Relaxed structures: amorphous SiO2/HfO2 with an oxide layer of 75% Pm and 25% Nb

Each slab has the added oxide between SiO2 below and HfO2 above. Learned potentials melted, quenched and relaxed it. DFT then relaxed only its middle, for up to 12 steps.

A slab (Hf24Nb2O110Pm6Si24), relaxed in r2SCAN:
166
Lattice="10.5 0 0 0 10.5 0 0 0 29" pbc="T T F"
O 3.78 10.468 5.019
O 1.109 0.936 5.098
O 9.047 0.356 5.309
O 6.567 9.819 5.278
O 8.426 7.992 5.437
Si 2.573 0.771 5.779
Si 8.095 9.594 5.81
Si 10.237 1.318 5.933
O 10.096 2.97 5.943
O 6.473 6.124 5.935
Si 5.128 10.182 5.944
O 3.135 2.263 6.117
O 8.878 5.301 6.182
Si 7.968 6.648 6.292
O 5.051 3.951 6.463
O 5.435 1.147 6.625
O 4.681 8.892 6.829
Si 4.541 2.48 6.914
Si 9.962 4.317 6.906
Si 5.628 5.337 7.086
O 0.673 5.413 7.185
O 2.347 10.496 7.215
O 8.275 9.634 7.423
O 10.433 0.871 7.488
O 2.32 7.533 7.604
O 4.578 6.407 7.694
Si 3.906 7.888 7.842
O 7.896 7.128 7.861
Si 0.96 6.769 8.079
O 10.276 7.886 8.067
Si 1.273 0.52 8.319
O 6.603 4.826 8.284
O 9.624 3.639 8.352
Si 8.754 8.41 8.375
O 4.354 2.448 8.52
O 1.938 1.742 9.168
O 7.742 2.193 9.348
O 2.787 4.279 9.341
O 4.148 8.631 9.254
O 0.485 10.181 9.501
Si 3.163 2.733 9.557
O 1.064 6.249 9.604
Si 8.87 3.336 9.735
O 6.03 10.498 9.703
Si 6.706 5.097 9.885
O 8.803 8.704 9.939
O 8.224 4.718 10.217
Si 7.132 1.032 10.296
Si 2.217 5.407 10.38
Si 4.816 9.578 10.386
O 6.556 6.58 10.451
Si 9.756 9.892 10.529
O 5.704 4.14 10.72
O 8.47 0.358 10.963
O 3.292 6.403 10.964
O 3.784 2.465 11.069
O 9.612 2.92 11.142
O 3.683 10.214 11.307
O 1.506 4.433 11.484
O 5.598 8.613 11.457
O 6.365 1.706 11.57
Si 5.259 2.933 11.674
Si 6.429 7.283 11.899
O 10.496 9.633 11.898
Si 9.246 3.291 12.702
Pm 3.473 7.794 12.696
O 7.727 7.78 12.72
O 5.539 6.49 13.027
O 7.997 4.272 13.129
Si 1.565 4.44 13.096
O 5.109 3.094 13.253
Pm 3.36 0.934 13.418
Si 0.6 9.949 13.367
O 8.763 1.966 13.537
O 0.025 3.968 13.511
O 2.19 5.871 13.529
O 2.046 9.281 13.528
Pm 7.464 10.15 13.606
O 0.942 0.986 13.742
O 5.08 9.836 13.71
O 2.455 3.325 13.883
O 9.902 9.278 14.263
Pm 4.093 4.941 14.59
Nb 7.28 3.055 14.691
Pm 7.529 6.527 14.692
O 6.665 1.351 15.013
O 6.278 4.58 15.217
O 4.1 7.446 15.264
O 6.918 8.711 15.346
Pm 0.39 2.368 15.591
Hf 4.988 9.19 15.581
O 3.668 0.301 15.732
O 8.615 3.431 15.931
O 9.245 7.297 16.043
Nb 10.323 8.871 16.173
O 9.905 0.305 16.288
O 2.681 5.218 16.406
O 1.548 8.351 16.497
O 2.305 2.442 16.92
Hf 3.12 7.093 17.234
O 4.309 9.01 17.634
Hf 3.437 0.783 17.68
O 7.372 5.585 17.677
O 10.018 2.343 17.802
O 4.647 2.43 17.779
O 9.922 5.425 17.839
O 4.615 5.69 17.785
O 9.503 8.987 17.905
Hf 3.27 4.001 17.972
Hf 8.737 0.472 18.064
O 7.433 2.072 18.17
Hf 8.506 3.876 18.165
Hf 8.682 7.114 18.171
O 7.01 10.015 18.339
O 2.077 6.554 18.757
O 1.904 0.663 18.869
O 1.776 3.814 19.274
Hf 5.889 5.772 19.337
O 7.002 7.52 19.255
Hf 0.649 2.064 19.441
Hf 5.849 2.366 19.421
Hf 5.602 9.072 19.366
Hf 0.572 5.548 19.473
O 4.701 0.496 19.644
O 7.029 4.04 19.625
O 9.611 0.665 19.809
O 4.493 3.948 19.801
O 9.719 7.073 19.841
O 9.734 3.843 19.881
O 4.561 7.37 19.885
O 0.436 2.152 21.507
O 5.689 2.153 21.513
O 0.439 5.648 21.505
O 5.688 5.654 21.514
O 0.438 9.15 21.507
O 5.691 9.149 21.511
O 3.163 2.155 21.709
O 8.409 2.154 21.701
O 3.162 5.656 21.708
O 8.411 5.656 21.7
O 3.161 9.157 21.709
O 8.413 9.153 21.701
Hf 4.277 0.405 22
Hf 9.526 0.405 21.989
Hf 4.277 3.907 21.998
Hf 9.526 3.904 21.987
Hf 4.275 7.407 21.999
Hf 9.527 7.404 21.988
Hf 1.69 2.154 23.093
Hf 6.943 2.152 23.095
Hf 1.689 5.652 23.094
Hf 6.945 5.654 23.095
Hf 1.688 9.153 23.095
Hf 6.945 9.151 23.095
O 0.397 0.404 23.462
O 2.837 0.405 23.524
O 5.651 0.403 23.47
O 8.092 0.403 23.517
O 0.396 3.905 23.461
O 2.838 3.904 23.521
O 5.65 3.907 23.47
O 8.09 3.904 23.514
O 0.396 7.404 23.462
O 2.835 7.404 23.522
O 5.649 7.409 23.469
O 8.093 7.402 23.518

A slab (Hf24Nb2O110Pm6Si24), relaxed in r2SCAN:
166
Lattice="10.5 0 0 0 10.5 0 0 0 30" pbc="T T F"
O 2.121 7.28 5.447
O 0.8 4.905 5.463
O 0.813 2.128 5.808
O 10.127 7.461 5.818
O 3.674 9.359 5.752
O 4.831 1.484 5.856
O 3.021 3.514 5.924
Si 0.868 6.426 6.031
O 6.137 9.443 6.087
Si 1.425 3.586 6.211
O 0.05 10.174 6.221
Si 4.831 10.38 6.331
Si 3.241 7.932 6.419
Si 4.372 2.923 6.612
O 5.405 4.219 6.597
O 4.287 6.705 6.603
O 6.742 6.724 6.84
Si 9.913 8.779 6.771
Si 0.687 0.964 6.958
O 8.355 8.876 7.001
Si 6.857 8.357 7.083
Si 5.452 5.758 7.21
O 1.055 6.288 7.649
O 2.126 0.716 7.701
O 1.073 3.748 7.787
O 2.691 8.242 7.936
O 4.603 10.493 7.923
O 10.264 1.556 8.182
O 4.023 2.496 8.155
O 0.096 8.623 8.234
Si 1.317 7.613 8.539
Si 3.498 0.993 8.553
O 6.269 8.581 8.569
O 5.309 5.519 8.817
Si 0.381 2.865 8.941
O 9.581 3.677 9.503
O 6.751 0.453 9.735
O 6.188 3.09 9.894
Si 5.206 4.417 10.031
Si 6.456 9.357 10.007
O 1.429 2.496 10.069
O 1.39 7.349 10.119
O 3.527 1.15 10.162
O 3.667 3.948 10.176
Si 6.807 1.785 10.678
Si 2.907 2.611 10.681
O 7.74 8.805 10.867
O 5.123 9.041 10.922
Si 9.191 3.698 11.078
O 8.326 2.244 11.268
O 5.587 5.114 11.445
Si 1.242 8.245 11.46
O 10.341 9.029 11.483
O 2.529 9.248 11.529
O 8.089 4.753 11.584
O 0.029 3.86 11.875
O 6.173 1.352 12.076
Si 4.035 9.061 12.128
Si 8.817 9.078 12.061
O 2.898 2.678 12.262
Si 6.779 4.818 12.501
O 8.61 0.049 12.735
O 1.34 7.266 12.761
O 3.942 7.603 13.016
O 8.685 8.009 13.26
O 6.569 3.485 13.381
O 4.386 10.006 13.38
Nb 7.9 1.617 13.522
O 6.871 6.132 13.455
Pm 1.217 3.537 13.64
Pm 4.502 1.827 13.713
Si 2.584 6.992 13.739
O 9.288 2.713 14.042
O 2.772 5.429 14.096
Si 8.174 6.792 14.212
O 6.413 0.892 14.541
O 9.251 5.684 14.541
O 2.472 1.968 14.741
Pm 5.158 8.443 15.107
O 2.402 7.635 15.264
O 7.426 7.513 15.521
O 8.536 0.782 15.587
O 1.254 4.476 15.838
O 4.561 6.263 16.064
O 4.954 2.293 16.22
Nb 2.692 5.616 16.237
Pm 9.454 4.284 16.292
Hf 6.704 1.318 16.489
O 7.493 3.16 16.634
O 3.942 9.371 16.74
O 1.219 10.166 16.718
O 0.181 2.362 16.803
Hf 9.982 0.566 16.884
Pm 2.488 2.192 16.858
O 6.411 9.583 16.862
Pm 5.675 4.471 17.181
O 9.416 6.639 17.332
Hf 2.223 8.615 17.328
O 3.404 4.304 17.387
Hf 7.778 7.955 17.509
O 1.734 6.6 17.622
O 9.126 9.39 17.89
O 6.79 6.278 18.342
O 6.293 1.038 18.547
Hf 5.014 9.864 18.49
O 3.363 0.778 18.553
O 9.93 0.958 18.896
O 9.52 4.431 18.864
Hf 10.405 6.474 19.023
O 3.516 8.457 19.036
O 6.686 3.706 19.161
O 6.453 8.628 19.242
O 0.96 8.299 19.335
Si 8.156 4.103 19.683
O 8.883 7.622 19.791
Hf 9.778 9.521 19.842
O 1.54 2.776 19.959
Hf 6.606 6.941 20.21
Hf 3.109 1.567 20.314
Hf 6.369 1.875 20.328
O 4.626 2.758 20.369
Hf 10.354 2.003 20.477
O 8.386 2.696 20.511
O 1.394 5.966 20.537
Hf 2.825 7.362 20.526
O 4.67 6.457 20.61
O 1.067 0.248 20.737
O 4.83 0.178 20.665
O 8.009 5.368 20.694
O 8.32 0.031 20.752
O 10.003 3.75 22.279
O 3.004 3.754 22.274
O 6.501 3.755 22.276
O 3.003 9.002 22.29
O 6.502 9.003 22.291
O 10.002 8.999 22.289
O 3.004 1.028 22.478
O 6.506 1.028 22.48
O 10.004 1.022 22.483
O 3.003 6.28 22.475
O 6.508 6.28 22.48
O 10.005 6.278 22.476
Hf 1.254 5.165 22.76
Hf 4.754 5.168 22.76
Hf 8.256 5.166 22.764
Hf 1.255 10.413 22.774
Hf 4.754 10.415 22.774
Hf 8.253 10.413 22.776
Hf 3.005 2.504 23.86
Hf 6.504 2.503 23.861
Hf 10.005 2.499 23.862
Hf 3.004 7.747 23.87
Hf 6.506 7.749 23.871
Hf 10.006 7.746 23.87
O 1.257 3.794 24.231
O 4.75 3.796 24.231
O 8.25 3.792 24.233
O 1.254 9.041 24.246
O 4.753 9.041 24.246
O 8.249 9.04 24.247
O 1.255 1.355 24.292
O 4.755 1.357 24.291
O 8.255 1.354 24.296
O 1.254 6.6 24.291
O 4.754 6.601 24.29
O 8.26 6.599 24.294

A slab (Hf24Nb2O110Pm6Si24), relaxed in r2SCAN:
166
Lattice="10.5 0 0 0 10.5 0 0 0 29" pbc="T T F"
O 8.537 1.519 5.031
O 7.318 6.586 5.133
O 7.627 9.33 5.067
O 8.149 4.062 5.306
O 9.685 7.836 5.263
O 0.241 3.421 5.373
O 1.026 5.926 5.537
Si 9.214 2.897 5.69
O 5.529 4.662 5.678
Si 8.112 7.9 5.697
Si 7.677 0.293 5.761
O 2.837 4.144 5.925
Si 7.079 5.138 5.867
Si 0.442 7.311 6.115
O 6.146 0.677 6.195
Si 1.261 4.443 6.175
O 1.574 8.473 6.381
Si 4.309 4.074 6.603
O 4.557 2.524 6.916
O 8.451 0.153 7.179
O 9.367 2.627 7.288
O 7.882 7.853 7.318
Si 5.653 1.527 7.514
O 7.405 5.312 7.459
O 10.353 6.924 7.566
O 3.285 7.091 7.679
O 0.984 4.418 7.794
Si 2.449 8.462 7.765
Si 8.473 1.536 8.048
O 4.376 4.827 8.038
O 7.002 2.208 8.117
O 3.362 9.729 8.113
Si 7.291 6.694 8.307
O 5.745 7.101 8.455
Si 4.351 6.326 8.614
O 5.043 0.891 8.863
Si 0.106 7.605 9.048
O 1.458 8.478 9.02
Si 0.632 4.753 9.349
O 9.089 1.017 9.438
Si 4.069 10.277 9.495
O 8.059 6.308 9.648
O 9.539 8.703 9.574
O 9.723 4.189 9.933
O 0.506 6.295 9.882
O 1.971 4.152 9.995
O 3.927 6.01 10.189
O 5.164 9.325 10.297
Si 9.329 10.155 10.296
O 2.88 0.326 10.458
Si 8.353 4.905 10.511
O 4.484 3.336 10.598
O 7.256 3.781 10.608
Si 3.404 4.475 10.626
O 7.875 9.924 11.025
O 0.204 0.054 11.097
Si 6.367 9.404 11.45
Si 1.669 0.661 11.533
O 1.69 2.264 11.871
Pm 6.066 2.468 11.913
O 8.409 5.636 11.977
O 6.553 7.836 12.013
O 3.04 4.609 12.265
O 5.875 0.061 12.472
Si 7.604 6.774 12.805
Si 2.62 3.107 12.937
O 0.887 7.142 12.92
O 3.474 8.501 12.865
O 2.033 10.498 12.948
O 3.981 2.284 13.267
Pm 4.308 6.494 13.26
O 8.83 7.561 13.443
Nb 1.713 8.573 13.673
O 7.359 3.154 13.794
O 6.651 6.093 13.915
Pm 4.138 0.093 14.082
O 10.447 9.444 14.239
O 1.815 3.54 14.267
Pm 0.57 5.522 14.662
Si 9.254 8.483 14.685
O 2.436 6.874 14.801
O 4.553 4.873 14.944
O 7.797 9.095 15.146
O 5.038 7.67 15.311
O 2.579 9.356 15.31
Nb 7.901 3.051 15.516
O 7.548 1.141 15.594
O 9.321 4.357 15.754
Hf 5.909 5.931 15.938
O 9.842 7.482 15.85
O 4.211 1.229 16.061
Pm 3.294 3.506 16.2
Si 7.721 10.22 16.305
Hf 3.307 7.844 16.408
O 6.574 3.823 16.528
O 1.365 4.872 16.793
O 9.129 9.968 17.089
O 4.271 6.092 17.241
O 8.992 2.434 17.396
O 6.52 10.082 17.415
O 1.706 7.418 17.611
Hf 10.23 4.128 17.749
O 1.133 2.462 17.779
O 6.811 6.256 17.782
Hf 10.241 8.132 17.77
O 3.789 9.296 17.815
Hf 4.558 0.659 17.945
O 0.906 9.814 18.041
Hf 10.201 0.941 18.272
O 4.106 2.651 18.255
O 9.994 6.158 18.367
Pm 7.131 2.73 19.033
O 8.62 8.168 19.068
O 8.652 4.322 19.202
Hf 4.824 6.153 19.169
Hf 1.685 6.111 19.271
O 3.114 0.682 19.401
O 8.52 0.699 19.389
Hf 2.369 2.671 19.422
O 3.247 4.795 19.384
Hf 7.973 6.183 19.375
Hf 2.361 9.271 19.367
Hf 7.265 9.651 19.386
O 3.321 7.452 19.645
O 5.868 0.729 19.682
O 0.802 4.257 19.722
O 6.051 4.671 19.835
O 6.089 7.8 19.829
O 0.705 1.166 19.935
O 0.747 7.937 19.878
O 1.973 2.643 21.477
O 7.22 2.648 21.456
O 1.971 6.148 21.48
O 7.218 6.152 21.459
O 1.972 9.65 21.478
O 7.218 9.659 21.455
O 9.945 2.645 21.664
O 4.691 2.65 21.66
O 9.946 6.148 21.667
O 4.689 6.152 21.656
O 9.945 9.648 21.662
O 4.689 9.651 21.658
Hf 5.808 0.901 21.939
Hf 5.807 4.401 21.94
Hf 5.806 7.903 21.938
Hf 0.563 0.896 21.959
Hf 0.56 4.396 21.961
Hf 0.561 7.899 21.961
Hf 8.468 2.646 23.045
Hf 8.468 6.149 23.046
Hf 8.469 9.65 23.044
Hf 3.227 2.647 23.059
Hf 3.227 6.149 23.059
Hf 3.227 9.649 23.06
O 1.932 0.901 23.436
O 7.176 0.905 23.416
O 1.93 4.398 23.436
O 7.175 4.403 23.413
O 1.931 7.9 23.436
O 7.176 7.908 23.409
O 4.376 0.898 23.476
O 9.618 0.895 23.478
O 4.375 4.401 23.474
O 9.614 4.396 23.477
O 4.376 7.899 23.475
O 9.616 7.899 23.479

A slab (Hf24Nb2O110Pm6Si24), relaxed in r2SCAN:
166
Lattice="10.5 0 0 0 10.5 0 0 0 29" pbc="T T F"
O 0.289 7.352 5.128
O 8.168 8.371 5.127
O 7.539 0.433 5.287
O 8.546 5.795 5.336
O 2.95 8.216 5.333
O 5.524 9.154 5.258
O 7.878 3.098 5.662
Si 9.219 7.242 5.661
Si 7.068 9.426 5.728
O 3.415 0.221 5.989
O 10.325 4.081 6.033
Si 4.06 9.236 5.988
O 9.895 1.526 6.055
Si 1.636 7.568 6.054
Si 8.265 1.59 6.164
O 1.94 2.366 6.182
Si 8.732 4.411 6.155
Si 0.412 2.685 6.598
O 2.099 6.208 6.827
Si 2.875 1.327 7.032
O 1.203 8.597 7.244
O 9.375 7.399 7.278
O 7.112 9.356 7.36
O 4.313 8.902 7.539
O 7.849 1.303 7.742
O 4.19 2.051 7.678
O 8.316 4.594 7.699
Si 10.303 8.498 8.042
O 9.588 9.929 7.992
O 1.874 0.763 8.222
O 0.317 2.795 8.227
O 5.764 4.244 8.228
O 3.12 4.274 8.252
Si 2.657 5.803 8.302
Si 8.041 10.284 8.328
Si 4.426 3.384 8.581
O 3.954 6.67 8.758
Si 7.199 4.64 8.889
Si 4.286 8.229 8.979
Si 1.045 1.733 9.249
O 1.383 5.835 9.272
O 10.46 8.021 9.581
O 5.72 8.305 9.739
O 6.994 5.92 9.826
O 7.601 3.448 9.915
O 7.645 10.16 9.855
O 3.139 8.819 9.963
O 2.103 2.461 10.247
O 4.519 3.165 10.205
O 0.066 0.979 10.29
Si 0.51 6.692 10.336
Si 6.554 9.334 10.684
O 9.975 5.807 11.14
O 5.427 10.348 11.231
Si 3.322 2.808 11.255
O 1.671 7.098 11.429
Si 7.736 3.165 11.462
Si 2.817 8.241 11.456
O 9.272 2.739 11.699
O 6.681 2.034 11.844
Pm 6.218 6.492 11.776
Si 10.156 1.329 11.856
O 7.24 8.483 11.864
O 4.188 7.695 12.137
Si 5.532 1.051 12.298
O 4.008 1.67 12.288
O 2.838 3.856 12.341
O 2.097 9.477 12.286
O 9.262 0.197 12.492
Pm 0.51 4.381 12.554
O 7.436 4.371 12.589
O 0.871 1.919 12.752
O 5.883 0.386 13.719
Si 1.483 9.265 13.798
Pm 8.29 9.367 13.941
O 2.294 7.827 14.145
Si 7.999 3.986 14.204
O 9.582 3.993 14.203
O 6.274 7.738 14.337
Pm 4.403 9.047 14.292
Pm 2.525 2.272 14.369
O 0.032 9.019 14.411
O 1.787 4.956 14.465
O 7.281 2.592 14.631
O 2.219 10.416 14.678
O 7.458 5.174 15.143
O 4.587 2.605 15.397
Nb 2.563 6.332 15.391
O 7.653 0.122 15.763
Nb 6.219 1.4 15.78
O 4.252 5.522 15.781
O 4.798 0.044 15.921
Hf 6.894 6.87 15.991
O 8.458 8.057 16.192
O 3.469 8.247 16.371
O 2.243 3.132 16.539
O 1.241 6.647 16.607
Pm 1.04 9.027 16.851
Hf 4.196 3.808 16.992
O 6.407 2.809 17.254
O 6.13 8.192 17.468
O 9.617 2.855 17.635
O 6.424 5.542 17.616
O 9.613 5.387 17.724
Hf 4.428 9.499 17.705
Hf 7.913 9.519 17.685
O 9.756 10.367 17.657
O 2.622 10.466 17.732
O 6.228 0.309 17.768
Hf 0.871 4.136 17.795
O 2.789 5.051 17.941
Hf 7.992 4.104 18.053
O 4.267 2.582 18.709
O 0.951 7.827 18.894
O 8.136 7.922 19.012
Hf 9.741 1.351 19.112
O 1.134 2.67 19.092
O 4.214 7.92 19.079
Hf 2.622 1.294 19.223
Hf 6.103 1.645 19.227
Hf 2.696 6.574 19.227
Hf 9.754 6.737 19.233
Hf 6.081 6.781 19.183
O 7.835 2.71 19.463
O 7.98 0.17 19.579
O 0.899 5.343 19.65
O 0.897 0.248 19.746
O 4.464 0.181 19.653
O 7.911 5.409 19.689
O 4.552 5.512 19.726
O 2.697 1.328 21.314
O 6.193 1.325 21.312
O 9.696 1.323 21.312
O 2.689 6.576 21.308
O 6.196 6.574 21.31
O 9.698 6.573 21.31
O 2.695 4.05 21.503
O 6.196 4.048 21.503
O 9.696 4.045 21.499
O 2.696 9.302 21.504
O 6.195 9.298 21.502
O 9.696 9.297 21.501
Hf 0.945 5.167 21.792
Hf 4.445 5.165 21.791
Hf 7.947 5.165 21.792
Hf 0.946 10.418 21.795
Hf 4.446 10.418 21.796
Hf 7.946 10.415 21.794
Hf 2.695 2.582 22.896
Hf 6.195 2.58 22.895
Hf 9.696 2.581 22.894
Hf 2.694 7.83 22.892
Hf 6.195 7.83 22.892
Hf 9.696 7.83 22.893
O 0.946 1.29 23.267
O 4.446 1.291 23.268
O 7.945 1.289 23.264
O 0.943 3.732 23.321
O 4.445 3.732 23.321
O 7.947 3.731 23.322
O 0.945 6.539 23.266
O 4.441 6.54 23.259
O 7.947 6.539 23.262
O 0.944 8.981 23.322
O 4.446 8.98 23.321
O 7.945 8.98 23.321

A slab (Hf24Nb2O110Pm6Si24), relaxed in r2SCAN:
166
Lattice="10.5 0 0 0 10.5 0 0 0 30" pbc="T T F"
O 8.62 4.161 5.412
O 5.714 4.137 5.604
O 0.747 5.16 5.57
O 2.702 7.331 5.697
O 5.277 7.773 5.884
O 3.892 2.138 6.032
O 7.341 6.293 6.021
Si 7.195 4.681 6.082
Si 10.064 4.243 6.232
O 3.81 9.864 6.209
O 3.202 4.806 6.32
Si 2.022 5.938 6.287
Si 4.367 3.67 6.455
Si 3.845 8.242 6.452
O 0.061 2.708 6.581
Si 6.628 7.547 6.738
O 7.486 8.92 6.67
O 9.301 0.423 6.85
Si 3.911 0.792 6.99
Si 8.727 9.537 7.501
O 7.202 4.192 7.62
O 9.757 8.275 7.583
Si 9.943 1.676 7.705
O 9.688 4.899 7.683
O 1.394 6.51 7.669
O 2.667 0.768 8.001
O 5.21 1.019 7.986
O 4.679 3.568 8.044
O 3.847 7.892 8.056
O 6.277 7.185 8.305
Si 0.535 7.675 8.39
Si 8.517 4.153 8.54
O 1.433 8.998 8.634
O 8.979 2.593 8.657
O 0.371 0.977 8.836
Si 1.675 0.043 9.038
Si 5.148 2.332 8.973
O 8.257 10.079 8.952
Si 4.896 7.31 9.162
O 6.68 2.089 9.554
O 4.096 5.984 9.768
Si 7.532 0.703 9.936
O 0.034 7.195 9.876
O 8.234 4.727 9.986
O 4.098 2.21 10.169
O 2.308 0.232 10.51
O 4.96 7.984 10.65
O 6.466 10.364 10.846
O 8.679 1.172 11.018
Si 3.912 6.78 11.2
Si 3.204 1.386 11.262
Si 0.053 6.619 11.404
Si 8.25 4.878 11.578
O 0.82 5.241 11.55
O 2.539 7.466 11.632
O 9.002 6.258 11.901
O 2.346 2.368 12.136
Si 5.877 0.469 12.237
O 4.292 0.618 12.221
O 6.775 5.05 12.16
O 8.845 3.522 12.321
Si 8.29 1.97 12.383
O 4.393 5.854 12.432
O 6.663 1.877 12.535
O 0.269 7.79 12.592
Si 5.836 5.881 13.153
Pm 1.362 3.955 13.255
O 6.296 7.431 13.346
Nb 2.111 7.992 13.511
O 6.3 9.953 13.453
O 8.941 1.197 13.635
O 3.928 8.576 13.626
O 1.331 9.863 13.644
Pm 9.306 9.221 13.798
O 2.138 6.106 13.981
Si 5.491 8.662 14.059
O 5.827 5.256 14.617
O 0.881 1.953 14.686
Si 1.243 0.372 14.935
O 0.138 4.77 15.14
O 8.484 7.896 15.323
O 1.859 7.979 15.496
Hf 9.406 1.856 15.633
O 10.291 10.358 15.563
O 5.482 8.723 15.661
O 2.564 0.322 15.881
Pm 8.644 5.584 15.908
O 2.96 4.332 15.998
Hf 1.623 5.94 15.974
O 8.041 3.258 16.084
O 7.732 0.707 16.368
O 5.34 3.224 16.427
Hf 4.923 5.175 16.393
Pm 3.185 2.246 17.011
O 6.661 6.237 17.08
O 3.491 6.549 17.124
O 10.461 6.5 17.137
Pm 7.385 8.907 17.081
Pm 3.493 8.964 17.064
Nb 6.653 2.049 17.239
O 10.437 2.006 17.297
O 5.148 1.009 17.537
O 5.435 8.988 18.36
O 5.036 4.802 18.481
O 1.641 10.027 18.576
O 8.666 4.848 18.657
O 9.027 10.103 18.652
Hf 0.159 0.871 18.845
O 1.583 5.158 18.842
O 7.411 2.433 18.931
O 2.137 2.259 19.041
Hf 6.76 5.854 19.104
Hf 10.234 6.116 19.053
O 8.154 7.433 19.146
Hf 3.558 5.935 19.238
O 3.028 7.851 19.418
O 5.313 6.873 20.071
O 0.103 7.727 20.134
O 10.266 2.339 20.194
Hf 8.58 3.488 20.248
Hf 1.542 3.618 20.307
Hf 5.125 8.883 20.281
Hf 1.728 9.049 20.325
Hf 8.82 8.991 20.285
O 10.305 4.808 20.743
O 3.202 4.752 20.798
O 7.119 4.781 20.785
O 6.94 9.691 20.759
O 3.489 9.979 20.839
O 10.497 10.183 20.807
O 1.673 3.521 22.458
O 5.171 3.526 22.456
O 8.68 3.521 22.458
O 1.676 8.77 22.466
O 5.175 8.774 22.464
O 8.684 8.769 22.467
O 1.672 0.798 22.661
O 5.173 0.8 22.656
O 8.676 0.796 22.66
O 1.674 6.048 22.659
O 8.677 6.049 22.656
O 5.176 6.052 22.651
Hf 3.425 4.938 22.94
Hf 6.925 4.939 22.939
Hf 10.426 4.936 22.944
Hf 3.422 10.186 22.948
Hf 6.924 10.187 22.948
Hf 10.425 10.184 22.952
Hf 1.673 2.275 24.046
Hf 5.173 2.276 24.04
Hf 8.674 2.273 24.044
Hf 5.177 7.522 24.046
Hf 8.678 7.52 24.049
Hf 1.676 7.521 24.05
O 3.422 3.571 24.415
O 6.922 3.569 24.41
O 10.423 3.569 24.42
O 3.424 8.818 24.422
O 6.927 8.818 24.42
O 10.429 8.816 24.429
O 3.424 1.13 24.471
O 6.922 1.129 24.468
O 10.422 1.127 24.474
O 3.429 6.375 24.468
O 6.926 6.376 24.467
O 10.425 6.374 24.472
